Relaxed structures from a DFT study of phenol adsorbed on bare Co(0001)

They can include metastable forms and reference structures, such as a clean host or a free molecule. Learned potentials proposed many of the starting structures, and made any amorphous part.

A slab (C6Co64H6O, net moment 115 μB), relaxed in r2SCAN+rVV10 with the first 32 atoms held:
77
Lattice="9.8533 0 0 -4.9267 8.5332 0 0 0 27" pbc="T T F"
Co 0 1.422 5
Co 2.463 1.422 5
Co 4.927 1.422 5
Co 7.39 1.422 5
Co -1.232 3.555 5
Co 1.232 3.555 5
Co 3.695 3.555 5
Co 6.158 3.555 5
Co -2.463 5.689 5
Co 0 5.689 5
Co 2.463 5.689 5
Co 4.927 5.689 5
Co -3.695 7.822 5
Co -1.232 7.822 5
Co 1.232 7.822 5
Co 3.695 7.822 5
Co 1.232 0.711 7.001
Co 3.695 0.711 7.001
Co 6.158 0.711 7.001
Co 8.622 0.711 7.001
Co 0 2.844 7.001
Co 2.463 2.844 7.001
Co 4.927 2.844 7.001
Co 7.39 2.844 7.001
Co -1.232 4.978 7.001
Co 1.232 4.978 7.001
Co 3.695 4.978 7.001
Co 6.158 4.978 7.001
Co -2.463 7.111 7.001
Co 0 7.111 7.001
Co 2.463 7.111 7.001
Co 4.927 7.111 7.001
Co -0.033 1.446 9.05
Co 4.89 1.445 9.043
Co 7.348 1.448 9.044
Co 1.191 3.582 9.048
Co 1.192 7.851 9.038
Co 2.421 1.448 9.053
Co -1.271 3.588 9.058
Co 3.655 3.587 9.053
Co 6.122 3.602 9.07
Co -2.516 5.72 9.112
Co -0.046 5.708 9.059
Co 2.428 5.708 9.057
Co 4.9 5.721 9.108
Co -3.731 7.828 9.126
Co -1.289 7.835 9.07
Co 3.675 7.836 9.065
Co 3.679 0.742 10.957
Co 6.127 0.733 10.985
Co 8.572 0.75 10.955
Co 1.206 0.772 10.995
Co 4.894 2.841 10.956
Co 7.362 2.844 10.964
Co -0.038 2.873 10.968
Co 2.431 2.877 10.964
Co -1.239 4.986 11.024
Co 1.198 4.996 10.973
Co 3.637 4.984 11.021
Co -0.006 7.14 10.956
Co 2.405 7.143 10.953
Co 6.122 4.954 11.101
Co -2.443 7.15 11.118
Co 4.833 7.157 11.111
C -2.5 5.736 13.027
C 4.892 5.677 12.983
C 6.139 4.974 13.108
H 3.978 5.126 13.226
C 4.842 7.112 13.163
C -2.524 7.17 13.178
H -1.566 5.228 13.276
C -3.785 7.822 13.252
H 0.316 1.02 13.378
H 6.159 3.959 13.487
O 1.17 0.603 13.595
H 3.944 7.569 13.561
H -1.655 7.696 13.554

A slab (C6Co64H6O, net moment 114.7 μB), relaxed in r2SCAN+rVV10 with the first 32 atoms held:
77
Lattice="9.8533 0 0 -4.9267 8.5332 0 0 0 27" pbc="T T F"
Co 0 1.422 5
Co 2.463 1.422 5
Co 4.927 1.422 5
Co 7.39 1.422 5
Co -1.232 3.555 5
Co 1.232 3.555 5
Co 3.695 3.555 5
Co 6.158 3.555 5
Co -2.463 5.689 5
Co 0 5.689 5
Co 2.463 5.689 5
Co 4.927 5.689 5
Co -3.695 7.822 5
Co -1.232 7.822 5
Co 1.232 7.822 5
Co 3.695 7.822 5
Co 1.232 0.711 7.001
Co 3.695 0.711 7.001
Co 6.158 0.711 7.001
Co 8.622 0.711 7.001
Co 0 2.844 7.001
Co 2.463 2.844 7.001
Co 4.927 2.844 7.001
Co 7.39 2.844 7.001
Co -1.232 4.978 7.001
Co 1.232 4.978 7.001
Co 3.695 4.978 7.001
Co 6.158 4.978 7.001
Co -2.463 7.111 7.001
Co 0 7.111 7.001
Co 2.463 7.111 7.001
Co 4.927 7.111 7.001
Co -0.036 1.448 9.047
Co -1.271 3.577 9.043
Co 1.184 3.583 9.037
Co 3.666 3.583 9.048
Co 2.444 1.432 9.069
Co 4.89 1.434 9.104
Co 7.333 1.435 9.068
Co 6.113 3.581 9.059
Co -2.508 5.718 9.054
Co -0.04 5.734 9.071
Co 2.424 5.721 9.061
Co 4.884 5.716 9.052
Co -3.731 7.843 9.061
Co 3.648 7.841 9.058
Co -1.26 7.856 9.109
Co 1.171 7.856 9.111
Co 2.412 2.894 10.931
Co 1.182 0.741 10.971
Co 8.61 0.742 10.956
Co -0.03 2.867 10.986
Co 4.878 2.893 11.021
Co 7.371 2.88 10.961
Co -1.272 4.97 10.956
Co 1.202 4.978 10.966
Co 3.66 5 10.973
Co 6.118 4.998 10.973
Co -2.518 7.113 11.015
Co 2.45 7.126 11.02
Co 4.893 7.128 10.97
Co 3.624 0.758 11.117
Co 6.167 0.763 11.106
Co -0.041 7.073 11.112
C 4.811 1.448 12.99
C -1.251 7.778 13.014
C 1.217 7.893 13.033
C 3.594 0.678 13.12
C 6.093 0.79 13.11
C 0.017 7.108 13.12
H 4.758 2.495 13.299
H -2.151 7.233 13.307
H 2.159 7.406 13.296
H 2.264 2.046 13.381
H 6.933 1.339 13.52
H 0.061 6.102 13.52
O 2.479 1.17 13.745

A slab (C6Co64H6O, net moment 115.1 μB), relaxed in r2SCAN+rVV10 with the first 32 atoms held:
77
Lattice="9.8533 0 0 -4.9267 8.5332 0 0 0 27" pbc="T T F"
Co 0 1.422 5
Co 2.463 1.422 5
Co 4.927 1.422 5
Co 7.39 1.422 5
Co -1.232 3.555 5
Co 1.232 3.555 5
Co 3.695 3.555 5
Co 6.158 3.555 5
Co -2.463 5.689 5
Co 0 5.689 5
Co 2.463 5.689 5
Co 4.927 5.689 5
Co -3.695 7.822 5
Co -1.232 7.822 5
Co 1.232 7.822 5
Co 3.695 7.822 5
Co 1.232 0.711 7.001
Co 3.695 0.711 7.001
Co 6.158 0.711 7.001
Co 8.622 0.711 7.001
Co 0 2.844 7.001
Co 2.463 2.844 7.001
Co 4.927 2.844 7.001
Co 7.39 2.844 7.001
Co -1.232 4.978 7.001
Co 1.232 4.978 7.001
Co 3.695 4.978 7.001
Co 6.158 4.978 7.001
Co -2.463 7.111 7.001
Co 0 7.111 7.001
Co 2.463 7.111 7.001
Co 4.927 7.111 7.001
Co -0.045 1.443 9.043
Co 7.351 1.445 9.044
Co 3.652 3.581 9.048
Co 3.653 7.848 9.039
Co 2.426 1.445 9.052
Co 4.879 1.445 9.051
Co -1.275 3.6 9.069
Co 1.19 3.587 9.055
Co 6.116 3.584 9.057
Co -2.492 5.717 9.109
Co -0.055 5.721 9.111
Co 2.416 5.707 9.06
Co 4.89 5.706 9.057
Co -3.718 7.832 9.068
Co -1.273 7.827 9.126
Co 1.171 7.835 9.068
Co 1.179 0.739 10.955
Co 6.139 0.748 10.959
Co 8.582 0.731 10.985
Co 3.652 0.769 10.996
Co -0.035 2.838 10.953
Co 7.349 2.839 10.965
Co 2.428 2.874 10.963
Co 4.896 2.872 10.971
Co 1.22 4.98 11.023
Co 3.66 4.994 10.974
Co 6.096 4.984 11.022
Co 2.451 7.141 10.956
Co 4.864 7.137 10.955
Co -1.269 4.95 11.101
Co -2.551 7.146 11.116
Co 0.024 7.154 11.112
C -2.492 5.718 13.018
C -0.032 5.658 12.991
C -1.279 4.956 13.107
H 0.882 5.106 13.231
C 0.017 7.092 13.168
C -2.47 7.153 13.173
H 6.426 5.209 13.266
C -1.208 7.803 13.252
H 4.549 1.001 13.381
H -1.298 3.939 13.481
O 3.692 0.585 13.594
H 0.918 7.551 13.561
H -3.338 7.676 13.556

A slab (C6Co64H6O, net moment 102.8 μB), relaxed in rev-vdW-DF2 with the first 32 atoms held:
77
Lattice="9.8918 0 0 -4.9459 8.5665 0 0 0 27.1053" pbc="T T F"
Co 0 1.428 5.019
Co 2.473 1.428 5.019
Co 4.946 1.428 5.019
Co 7.419 1.428 5.019
Co -1.237 3.569 5.019
Co 1.237 3.569 5.019
Co 3.709 3.569 5.019
Co 6.182 3.569 5.019
Co -2.473 5.711 5.019
Co 0 5.711 5.019
Co 2.473 5.711 5.019
Co 4.946 5.711 5.019
Co -3.709 7.853 5.019
Co -1.237 7.853 5.019
Co 1.237 7.853 5.019
Co 3.709 7.853 5.019
Co 1.237 0.714 7.028
Co 3.709 0.714 7.028
Co 6.182 0.714 7.028
Co 8.656 0.714 7.028
Co 0 2.855 7.028
Co 2.473 2.855 7.028
Co 4.946 2.855 7.028
Co 7.419 2.855 7.028
Co -1.237 4.997 7.028
Co 1.237 4.997 7.028
Co 3.709 4.997 7.028
Co 6.182 4.997 7.028
Co -2.473 7.139 7.028
Co 0 7.139 7.028
Co 2.473 7.139 7.028
Co 4.946 7.139 7.028
Co 0.009 1.424 9.06
Co 2.481 1.425 9.057
Co 4.954 1.42 9.05
Co 7.424 1.426 9.054
Co -1.228 3.571 9.067
Co 1.243 3.567 9.059
Co 3.715 3.573 9.059
Co 6.189 3.583 9.063
Co -2.479 5.711 9.101
Co 0.004 5.703 9.068
Co 2.483 5.704 9.069
Co 4.963 5.719 9.087
Co -3.697 7.832 9.107
Co -1.247 7.836 9.073
Co 3.732 7.843 9.068
Co 1.245 7.852 9.051
Co 1.243 0.746 10.995
Co 3.731 0.72 10.983
Co 6.192 0.71 11.006
Co 8.642 0.732 10.985
Co 4.945 2.815 10.973
Co 7.427 2.827 10.987
Co 0.003 2.861 11.003
Co 2.479 2.859 10.994
Co -1.207 4.991 11.037
Co 1.245 4.99 11.005
Co 3.701 4.976 11.028
Co 0.041 7.148 10.984
Co 2.459 7.147 10.988
Co 6.173 4.938 11.081
Co -2.415 7.149 11.116
Co 4.903 7.16 11.085
C 5.038 5.565 12.994
C -2.39 5.771 13.016
C 6.326 4.937 13.087
C 4.909 7.003 13.141
C -2.494 7.201 13.178
H 4.153 4.963 13.254
H -1.423 5.307 13.268
C -3.795 7.782 13.263
H 0.229 0.914 13.392
H 6.412 3.913 13.459
H 3.979 7.409 13.546
O 1.104 0.526 13.638
H -1.65 7.779 13.561

A slab (C6Co64H6O, net moment 105.8 μB), relaxed in vdW-DF2 with the first 32 atoms held:
77
Lattice="10.2031 0 0 -5.1016 8.8362 0 0 0 27.9585" pbc="T T F"
Co 0 1.472 5.178
Co 2.55 1.472 5.178
Co 5.102 1.472 5.178
Co 7.652 1.472 5.178
Co -1.276 3.681 5.178
Co 1.276 3.681 5.178
Co 3.826 3.681 5.178
Co 6.377 3.681 5.178
Co -2.55 5.891 5.178
Co 0 5.891 5.178
Co 2.55 5.891 5.178
Co 5.102 5.891 5.178
Co -3.826 8.1 5.178
Co -1.276 8.1 5.178
Co 1.276 8.1 5.178
Co 3.826 8.1 5.178
Co 1.276 0.736 7.249
Co 3.826 0.736 7.249
Co 6.377 0.736 7.249
Co 8.928 0.736 7.249
Co 0 2.945 7.249
Co 2.55 2.945 7.249
Co 5.102 2.945 7.249
Co 7.652 2.945 7.249
Co -1.276 5.155 7.249
Co 1.276 5.155 7.249
Co 3.826 5.155 7.249
Co 6.377 5.155 7.249
Co -2.55 7.363 7.249
Co 0 7.363 7.249
Co 2.55 7.363 7.249
Co 5.102 7.363 7.249
Co 0.015 1.465 9.359
Co 2.563 1.465 9.359
Co 5.115 1.464 9.358
Co 7.664 1.465 9.357
Co -1.263 3.673 9.358
Co 1.288 3.675 9.359
Co 3.839 3.673 9.357
Co 6.391 3.674 9.359
Co -2.539 5.884 9.362
Co 0.014 5.883 9.358
Co 2.563 5.883 9.358
Co 5.117 5.884 9.36
Co -3.813 8.093 9.367
Co -1.263 8.091 9.359
Co 1.288 8.093 9.358
Co 3.84 8.091 9.357
Co 1.285 0.743 11.366
Co 3.842 0.733 11.355
Co 6.389 0.73 11.364
Co 8.931 0.735 11.353
Co 0.007 2.942 11.361
Co 2.561 2.943 11.36
Co 5.111 2.934 11.358
Co 7.665 2.933 11.361
Co -1.26 5.144 11.356
Co 1.285 5.148 11.363
Co 3.831 5.145 11.354
Co 6.387 5.137 11.36
Co -2.533 7.357 11.362
Co 0.016 7.358 11.358
Co 2.555 7.36 11.357
Co 5.101 7.359 11.36
H 0.271 0.956 14.406
O 1.173 0.623 14.555
C 5.062 7.338 14.713
H 4.105 7.847 14.661
H -1.8 8.017 14.729
C -3.949 8.077 14.68
H 4.196 5.374 14.845
C 5.118 5.942 14.824
C -2.708 7.427 14.754
C 6.351 5.284 14.896
H -1.708 5.533 14.917
C -2.668 6.034 14.865
H 6.389 4.205 14.976

The free adsorbate (C6H6O), relaxed in rev-vdW-DF2:
13
C6H6O
O 2.371 -0.803 -0.058
C 1.07 -0.369 -0.024
C 0.106 -1.266 0.442
C -1.228 -0.873 0.496
C -1.613 0.407 0.089
C -0.644 1.296 -0.375
C 0.696 0.914 -0.433
H 2.934 -0.087 -0.397
H 0.418 -2.262 0.757
H -1.977 -1.576 0.862
H -2.659 0.708 0.134
H -0.929 2.299 -0.697
H 1.454 1.613 -0.797

The free adsorbate (C6H6O), relaxed in vdW-DF2:
13
C6H6O
O 2.387 -0.809 -0.06
C 1.069 -0.366 -0.025
C 0.106 -1.268 0.444
C -1.234 -0.875 0.498
C -1.62 0.408 0.089
C -0.65 1.302 -0.376
C 0.696 0.921 -0.435
H 2.955 -0.099 -0.397
H 0.415 -2.256 0.757
H -1.977 -1.574 0.861
H -2.659 0.706 0.134
H -0.934 2.296 -0.695
H 1.447 1.615 -0.796
